Relaxed point defects in SnCd10Mg4Te16 (I-42m)

Each is one defect in a periodic cell, named by the atoms that it adds and removes. Nearby atoms may have rearranged, and its site needn't be the most stable one. Unless it was free, the lattice is the bulk crystal's, which may come from another functional.

One interstitial Ag atom (AgCd20Mg8Sn2Te32, net moment 1 μB), relaxed in r2SCAN+rVV10 with the lattice free:
63
Lattice="0 0 12.9711 -12.948 0 0 -12.948 -12.948 12.9711" pbc="T T T"
Cd -12.827 -3.219 3.249
Cd -9.657 -0.049 3.249
Te -14.552 -4.81 4.832
Te -4.809 -1.605 4.832
Te -11.279 -1.598 4.89
Mg -3.19 -3.191 6.423
Mg -9.685 -3.191 6.463
Te -1.597 -1.598 7.997
Te -8.035 -8.037 8.087
Te -11.271 -4.81 8.054
Te -4.84 -4.841 8.087
Te -8.067 -1.605 8.054
Cd -12.996 -3.219 9.637
Cd -3.218 -0.049 9.637
Cd -19.188 -9.645 9.839
Cd -16.179 -6.637 9.839
Cd -9.644 -6.241 9.839
Cd -6.636 -3.232 9.839
Te -21.009 -11.247 11.32
Te -14.614 -11.21 11.257
Te -11.246 -8.063 11.32
Te -14.577 -4.815 11.32
Te -11.209 -1.667 11.257
Te -4.814 -1.63 11.32
Te -17.943 -7.881 11.535
Te -7.88 -4.996 11.535
Mg -16.257 -9.568 12.884
Cd -12.912 -6.439 12.929
Mg -9.567 -3.31 12.884
Mg -9.567 -9.568 12.974
Mg -3.309 -3.31 12.974
Te -7.88 -7.881 14.323
Te -4.995 -4.996 14.323
Te -17.762 -11.247 14.538
Te -14.577 -8.063 14.538
Te -11.246 -4.815 14.538
Te -8.061 -1.63 14.538
Te -11.209 -11.21 14.6
Te -1.666 -1.667 14.6
Cd -19.584 -9.645 16.019
Cd -9.644 -6.637 16.019
Cd -16.179 -6.241 16.019
Cd -6.24 -3.232 16.019
Cd -16.166 -12.828 16.221
Cd -12.996 -9.658 16.221
Te -21.015 -11.272 17.804
Te -11.271 -8.068 17.804
Te -17.788 -8.037 17.771
Te -8.035 -4.841 17.771
Te -14.545 -11.28 17.861
Cd -19.386 -12.913 19.414
Ag -12.912 -12.913 19.414
Mg -16.138 -9.687 19.434
Mg -9.685 -9.687 19.395
Cd -12.912 -6.439 19.414
Sn -6.438 -6.439 19.414
Te -17.757 -11.272 21.025
Te -11.279 -11.28 20.968
Te -14.552 -8.068 21.025
Cd -22.605 -12.828 22.608
Cd -12.827 -9.658 22.608
Cd -19.386 -12.913 25.9
Sn -12.912 -12.913 25.9
